Relaxed structures from a DFT study of CH3CH2CH3 adsorbed on N/Ti-terminated TiN(100)

They can include metastable forms and reference structures, such as a clean host or a free molecule. Learned potentials proposed many of the starting structures, and made any amorphous part.

A slab (C3H8N48Ti48), relaxed in rev-vdW-DF2 with the first 48 atoms held:
107
Lattice="10.7848 0 0 -4.148 9.9552 0 0 0 25" pbc="T T F"
N 0.01 0 6
Ti 2.084 0.415 6
N 4.158 0.83 6
Ti 6.232 1.244 6
N 8.306 1.659 6
Ti -0.405 2.074 6
N 1.669 2.489 6
Ti 3.743 2.904 6
N 5.817 3.318 6
Ti 7.891 3.733 6
N -0.82 4.148 6
Ti 1.254 4.563 6
N 3.328 4.978 6
Ti 5.402 5.392 6
N 7.476 5.807 6
Ti -1.234 6.222 6
N 0.84 6.637 6
Ti 2.914 7.052 6
N 4.988 7.466 6
Ti 7.062 7.881 6
N -1.649 8.296 6
Ti 0.425 8.711 6
N 2.499 9.126 6
Ti 4.573 9.54 6
Ti 0.01 0 8.115
N 2.084 0.415 8.115
Ti 4.158 0.83 8.115
N 6.232 1.244 8.115
Ti 8.306 1.659 8.115
N -0.405 2.074 8.115
Ti 1.669 2.489 8.115
N 3.743 2.904 8.115
Ti 5.817 3.318 8.115
N 7.891 3.733 8.115
Ti -0.82 4.148 8.115
N 1.254 4.563 8.115
Ti 3.328 4.978 8.115
N 5.402 5.392 8.115
Ti 7.476 5.807 8.115
N -1.234 6.222 8.115
Ti 0.84 6.637 8.115
N 2.914 7.052 8.115
Ti 4.988 7.466 8.115
N 7.062 7.881 8.115
Ti -1.649 8.296 8.115
N 0.425 8.711 8.115
Ti 2.499 9.126 8.115
N 4.573 9.54 8.115
N 0.01 0 10.24
Ti 2.083 0.412 10.224
N 4.158 0.83 10.241
Ti 6.233 1.245 10.223
N 8.306 1.659 10.243
Ti -0.405 2.071 10.224
N 1.669 2.489 10.241
Ti 3.744 2.904 10.223
N 5.817 3.318 10.243
Ti 7.891 3.732 10.222
N -0.82 4.148 10.244
Ti 1.254 4.565 10.221
N 3.328 4.978 10.243
Ti 5.402 5.392 10.222
N 7.476 5.807 10.243
Ti -1.234 6.225 10.224
N 0.839 6.637 10.243
Ti 2.912 7.051 10.222
N 4.988 7.467 10.243
Ti 7.063 7.884 10.225
N -1.649 8.296 10.238
Ti 0.422 8.71 10.224
N 2.499 9.126 10.244
Ti 4.574 9.542 10.223
Ti 0.009 -0.001 12.239
Ti 4.159 0.829 12.237
Ti 8.306 1.659 12.238
Ti 1.669 2.492 12.233
Ti 5.817 3.318 12.238
Ti -0.82 4.148 12.237
Ti 3.328 4.978 12.237
Ti 7.476 5.806 12.237
Ti 0.839 6.636 12.238
Ti 4.987 7.466 12.236
Ti -1.65 8.297 12.237
Ti 2.499 9.126 12.237
N 2.084 0.417 12.373
N 6.232 1.244 12.39
N -0.404 2.075 12.39
N 3.742 2.904 12.391
N 7.891 3.733 12.389
N 1.254 4.563 12.388
N 5.402 5.392 12.389
N -1.235 6.221 12.389
N 2.914 7.052 12.389
N 7.06 7.881 12.386
N 0.425 8.712 12.389
N 4.572 9.54 12.39
H -1.77 8.448 14.675
H 0.688 0.409 14.86
H 3.184 0.897 14.964
H 6.684 8.805 15.457
C -1.928 9.016 15.615
C -3.344 9.583 15.634
H 0.16 9.662 15.677
C 3.296 0.132 15.752
H -1.815 8.263 16.413
H 0.582 0.106 16.601
H 3.216 0.651 16.721

A slab (C3H8N48Ti48), relaxed in rev-vdW-DF2 with the first 48 atoms held:
107
Lattice="10.7848 0 0 -4.148 9.9552 0 0 0 25" pbc="T T F"
N 0.01 0 6
Ti 2.084 0.415 6
N 4.158 0.83 6
Ti 6.232 1.244 6
N 8.306 1.659 6
Ti -0.405 2.074 6
N 1.669 2.489 6
Ti 3.743 2.904 6
N 5.817 3.318 6
Ti 7.891 3.733 6
N -0.82 4.148 6
Ti 1.254 4.563 6
N 3.328 4.978 6
Ti 5.402 5.392 6
N 7.476 5.807 6
Ti -1.234 6.222 6
N 0.84 6.637 6
Ti 2.914 7.052 6
N 4.988 7.466 6
Ti 7.062 7.881 6
N -1.649 8.296 6
Ti 0.425 8.711 6
N 2.499 9.126 6
Ti 4.573 9.54 6
Ti 0.01 0 8.115
N 2.084 0.415 8.115
Ti 4.158 0.83 8.115
N 6.232 1.244 8.115
Ti 8.306 1.659 8.115
N -0.405 2.074 8.115
Ti 1.669 2.489 8.115
N 3.743 2.904 8.115
Ti 5.817 3.318 8.115
N 7.891 3.733 8.115
Ti -0.82 4.148 8.115
N 1.254 4.563 8.115
Ti 3.328 4.978 8.115
N 5.402 5.392 8.115
Ti 7.476 5.807 8.115
N -1.234 6.222 8.115
Ti 0.84 6.637 8.115
N 2.914 7.052 8.115
Ti 4.988 7.466 8.115
N 7.062 7.881 8.115
Ti -1.649 8.296 8.115
N 0.425 8.711 8.115
Ti 2.499 9.126 8.115
N 4.573 9.54 8.115
N 0.01 0 10.241
Ti 2.08 0.408 10.228
N 4.158 0.83 10.242
Ti 6.235 1.246 10.221
N 8.307 1.659 10.243
Ti -0.405 2.068 10.225
N 1.669 2.489 10.242
Ti 3.745 2.906 10.221
N 5.818 3.318 10.242
Ti 7.891 3.73 10.221
N -0.82 4.148 10.244
Ti 1.255 4.566 10.221
N 3.328 4.978 10.242
Ti 5.401 5.39 10.221
N 7.476 5.808 10.242
Ti -1.234 6.228 10.225
N 0.839 6.637 10.243
Ti 2.911 7.05 10.221
N 4.988 7.466 10.242
Ti 7.066 7.888 10.228
N -1.649 8.296 10.241
Ti 0.419 8.708 10.225
N 2.499 9.126 10.244
Ti 4.578 9.543 10.225
Ti 0.011 0 12.247
Ti 4.161 0.832 12.233
Ti 8.306 1.659 12.238
Ti 1.671 2.492 12.233
Ti 5.817 3.318 12.236
Ti -0.819 4.148 12.237
Ti 3.328 4.978 12.236
Ti 7.475 5.804 12.233
Ti 0.84 6.636 12.238
Ti 4.985 7.464 12.233
Ti -1.649 8.296 12.247
Ti 2.499 9.126 12.237
N 2.087 0.419 12.381
N 6.232 1.244 12.388
N -0.404 2.077 12.388
N 3.743 2.904 12.388
N 7.891 3.733 12.388
N 1.255 4.563 12.388
N 5.402 5.392 12.388
N -1.235 6.219 12.388
N 2.914 7.052 12.388
N 7.059 7.877 12.381
N 0.427 8.712 12.388
N 4.571 9.539 12.388
H 0.67 0.66 14.85
H -2.308 7.648 14.869
H -1.296 9.127 14.865
H 6.296 9.135 14.857
C -1.84 8.415 15.511
C -3.948 9.854 15.497
H 10.235 0.415 16.115
H -1.093 7.907 16.138
C -2.895 9.141 16.346
H -3.393 8.417 17.012
H -2.4 9.874 17.004

A slab (C3H8N48Ti48), relaxed in rev-vdW-DF2 with the first 48 atoms held:
107
Lattice="10.7848 0 0 -4.148 9.9552 0 0 0 25" pbc="T T F"
N 0.01 0 6
Ti 2.084 0.415 6
N 4.158 0.83 6
Ti 6.232 1.244 6
N 8.306 1.659 6
Ti -0.405 2.074 6
N 1.669 2.489 6
Ti 3.743 2.904 6
N 5.817 3.318 6
Ti 7.891 3.733 6
N -0.82 4.148 6
Ti 1.254 4.563 6
N 3.328 4.978 6
Ti 5.402 5.392 6
N 7.476 5.807 6
Ti -1.234 6.222 6
N 0.84 6.637 6
Ti 2.914 7.052 6
N 4.988 7.466 6
Ti 7.062 7.881 6
N -1.649 8.296 6
Ti 0.425 8.711 6
N 2.499 9.126 6
Ti 4.573 9.54 6
Ti 0.01 0 8.115
N 2.084 0.415 8.115
Ti 4.158 0.83 8.115
N 6.232 1.244 8.115
Ti 8.306 1.659 8.115
N -0.405 2.074 8.115
Ti 1.669 2.489 8.115
N 3.743 2.904 8.115
Ti 5.817 3.318 8.115
N 7.891 3.733 8.115
Ti -0.82 4.148 8.115
N 1.254 4.563 8.115
Ti 3.328 4.978 8.115
N 5.402 5.392 8.115
Ti 7.476 5.807 8.115
N -1.234 6.222 8.115
Ti 0.84 6.637 8.115
N 2.914 7.052 8.115
Ti 4.988 7.466 8.115
N 7.062 7.881 8.115
Ti -1.649 8.296 8.115
N 0.425 8.711 8.115
Ti 2.499 9.126 8.115
N 4.573 9.54 8.115
N 0.01 0 10.243
Ti 2.084 0.416 10.222
N 4.158 0.83 10.243
Ti 6.232 1.244 10.221
N 8.306 1.659 10.244
Ti -0.405 2.076 10.222
N 1.669 2.489 10.243
Ti 3.742 2.905 10.224
N 5.817 3.319 10.242
Ti 7.891 3.735 10.223
N -0.82 4.149 10.243
Ti 1.254 4.563 10.223
N 3.328 4.978 10.241
Ti 5.402 5.395 10.224
N 7.476 5.808 10.241
Ti -1.236 6.221 10.223
N 0.84 6.637 10.243
Ti 2.916 7.052 10.224
N 4.988 7.467 10.237
Ti 7.059 7.88 10.225
N -1.649 8.296 10.243
Ti 0.426 8.711 10.222
N 2.499 9.126 10.243
Ti 4.573 9.538 10.224
Ti 0.01 0.001 12.236
Ti 4.158 0.83 12.237
Ti 8.306 1.66 12.237
Ti 1.669 2.49 12.238
Ti 5.818 3.317 12.234
Ti -0.82 4.149 12.238
Ti 3.328 4.979 12.238
Ti 7.477 5.809 12.237
Ti 0.839 6.637 12.236
Ti 4.987 7.467 12.237
Ti -1.649 8.297 12.237
Ti 2.498 9.127 12.236
N 2.084 0.415 12.389
N 6.232 1.245 12.388
N -0.405 2.074 12.389
N 3.744 2.904 12.391
N 7.891 3.733 12.39
N 1.254 4.564 12.39
N 5.402 5.392 12.377
N -1.234 6.223 12.389
N 2.912 7.052 12.385
N 7.062 7.882 12.387
N 0.424 8.711 12.389
N 4.572 9.543 12.388
H 4.928 7.456 14.639
H 4.115 5.042 14.924
H 6.607 5.558 14.995
H 2.926 6.252 15.486
C 5.011 6.904 15.599
H 7.187 7.121 15.633
C 3.926 5.834 15.671
C 6.42 6.341 15.75
H 4.829 7.675 16.367
H 3.918 5.347 16.658
H 6.554 5.875 16.739

A slab (C3H8N48Ti48), relaxed in rev-vdW-DF2 with the first 48 atoms held:
107
Lattice="10.7848 0 0 -4.148 9.9552 0 0 0 25" pbc="T T F"
N 0.01 0 6
Ti 2.084 0.415 6
N 4.158 0.83 6
Ti 6.232 1.244 6
N 8.306 1.659 6
Ti -0.405 2.074 6
N 1.669 2.489 6
Ti 3.743 2.904 6
N 5.817 3.318 6
Ti 7.891 3.733 6
N -0.82 4.148 6
Ti 1.254 4.563 6
N 3.328 4.978 6
Ti 5.402 5.392 6
N 7.476 5.807 6
Ti -1.234 6.222 6
N 0.84 6.637 6
Ti 2.914 7.052 6
N 4.988 7.466 6
Ti 7.062 7.881 6
N -1.649 8.296 6
Ti 0.425 8.711 6
N 2.499 9.126 6
Ti 4.573 9.54 6
Ti 0.01 0 8.115
N 2.084 0.415 8.115
Ti 4.158 0.83 8.115
N 6.232 1.244 8.115
Ti 8.306 1.659 8.115
N -0.405 2.074 8.115
Ti 1.669 2.489 8.115
N 3.743 2.904 8.115
Ti 5.817 3.318 8.115
N 7.891 3.733 8.115
Ti -0.82 4.148 8.115
N 1.254 4.563 8.115
Ti 3.328 4.978 8.115
N 5.402 5.392 8.115
Ti 7.476 5.807 8.115
N -1.234 6.222 8.115
Ti 0.84 6.637 8.115
N 2.914 7.052 8.115
Ti 4.988 7.466 8.115
N 7.062 7.881 8.115
Ti -1.649 8.296 8.115
N 0.425 8.711 8.115
Ti 2.499 9.126 8.115
N 4.573 9.54 8.115
N 0.01 0 10.243
Ti 2.084 0.413 10.222
N 4.158 0.83 10.244
Ti 6.232 1.246 10.221
N 8.306 1.659 10.243
Ti -0.406 2.073 10.222
N 1.669 2.489 10.243
Ti 3.743 2.906 10.224
N 5.817 3.319 10.243
Ti 7.89 3.733 10.222
N -0.82 4.148 10.243
Ti 1.256 4.566 10.225
N 3.328 4.977 10.238
Ti 5.4 5.392 10.224
N 7.476 5.807 10.244
Ti -1.232 6.223 10.224
N 0.839 6.637 10.24
Ti 2.912 7.049 10.224
N 4.988 7.466 10.242
Ti 7.063 7.882 10.223
N -1.649 8.296 10.243
Ti 0.424 8.708 10.224
N 2.499 9.126 10.242
Ti 4.574 9.541 10.223
Ti 0.01 0 12.238
Ti 4.158 0.83 12.237
Ti 8.306 1.66 12.237
Ti 1.669 2.488 12.236
Ti 5.817 3.318 12.238
Ti -0.821 4.147 12.236
Ti 3.328 4.978 12.238
Ti 7.476 5.807 12.238
Ti 0.839 6.636 12.24
Ti 4.988 7.466 12.236
Ti -1.649 8.296 12.238
Ti 2.499 9.128 12.233
N 2.084 0.415 12.389
N 6.232 1.245 12.388
N -0.405 2.074 12.389
N 3.743 2.902 12.389
N 7.891 3.733 12.389
N 1.253 4.562 12.384
N 5.402 5.393 12.389
N -1.235 6.221 12.39
N 2.914 7.053 12.374
N 7.062 7.881 12.389
N 0.425 8.712 12.39
N 4.572 9.54 12.39
H 3.112 5.093 14.677
H 1.46 7.048 14.825
H 3.963 7.473 15.021
H 0.763 5.492 15.374
C 2.932 5.654 15.617
C 1.529 6.252 15.59
H 5.03 6.254 15.769
C 4.025 6.701 15.808
H 2.998 4.891 16.41
H 1.28 6.723 16.554
H 3.917 7.213 16.776

A slab (C3H8N48Ti48), relaxed in rev-vdW-DF2 with the first 48 atoms held:
107
Lattice="10.7848 0 0 -4.148 9.9552 0 0 0 25" pbc="T T F"
N 0.01 0 6
Ti 2.084 0.415 6
N 4.158 0.83 6
Ti 6.232 1.244 6
N 8.306 1.659 6
Ti -0.405 2.074 6
N 1.669 2.489 6
Ti 3.743 2.904 6
N 5.817 3.318 6
Ti 7.891 3.733 6
N -0.82 4.148 6
Ti 1.254 4.563 6
N 3.328 4.978 6
Ti 5.402 5.392 6
N 7.476 5.807 6
Ti -1.234 6.222 6
N 0.84 6.637 6
Ti 2.914 7.052 6
N 4.988 7.466 6
Ti 7.062 7.881 6
N -1.649 8.296 6
Ti 0.425 8.711 6
N 2.499 9.126 6
Ti 4.573 9.54 6
Ti 0.01 0 8.115
N 2.084 0.415 8.115
Ti 4.158 0.83 8.115
N 6.232 1.244 8.115
Ti 8.306 1.659 8.115
N -0.405 2.074 8.115
Ti 1.669 2.489 8.115
N 3.743 2.904 8.115
Ti 5.817 3.318 8.115
N 7.891 3.733 8.115
Ti -0.82 4.148 8.115
N 1.254 4.563 8.115
Ti 3.328 4.978 8.115
N 5.402 5.392 8.115
Ti 7.476 5.807 8.115
N -1.234 6.222 8.115
Ti 0.84 6.637 8.115
N 2.914 7.052 8.115
Ti 4.988 7.466 8.115
N 7.062 7.881 8.115
Ti -1.649 8.296 8.115
N 0.425 8.711 8.115
Ti 2.499 9.126 8.115
N 4.573 9.54 8.115
N 0.01 0 10.243
Ti 2.084 0.414 10.221
N 4.158 0.829 10.243
Ti 6.232 1.246 10.222
N 8.306 1.659 10.243
Ti -0.406 2.075 10.224
N 1.669 2.489 10.242
Ti 3.743 2.905 10.223
N 5.817 3.319 10.244
Ti 7.891 3.733 10.224
N -0.82 4.148 10.241
Ti 1.254 4.565 10.224
N 3.328 4.978 10.241
Ti 5.401 5.392 10.223
N 7.476 5.807 10.244
Ti -1.232 6.222 10.224
N 0.84 6.637 10.237
Ti 2.912 7.05 10.225
N 4.987 7.466 10.243
Ti 7.062 7.881 10.222
N -1.649 8.296 10.243
Ti 0.425 8.708 10.224
N 2.499 9.126 10.244
Ti 4.573 9.541 10.222
Ti 0.01 -0.001 12.237
Ti 4.158 0.83 12.237
Ti 8.306 1.659 12.238
Ti 1.67 2.486 12.233
Ti 5.817 3.318 12.238
Ti -0.82 4.149 12.238
Ti 3.329 4.979 12.238
Ti 7.476 5.807 12.237
Ti 0.839 6.636 12.237
Ti 4.988 7.467 12.237
Ti -1.649 8.297 12.237
Ti 2.499 9.126 12.237
N 2.084 0.415 12.388
N 6.232 1.244 12.389
N -0.404 2.074 12.391
N 3.743 2.903 12.391
N 7.891 3.733 12.39
N 1.255 4.561 12.373
N 5.403 5.393 12.39
N -1.235 6.222 12.386
N 2.914 7.052 12.388
N 7.061 7.881 12.389
N 0.424 8.712 12.389
N 4.573 9.54 12.389
H 0.814 6.501 14.659
H 0.011 4.081 14.889
H 2.501 4.6 14.944
H -1.174 5.27 15.503
C 0.91 5.927 15.604
H 3.086 6.151 15.611
C -0.169 4.851 15.66
C 2.324 5.366 15.72
H 0.736 6.676 16.395
H -0.163 4.336 16.633
H 2.474 4.876 16.695
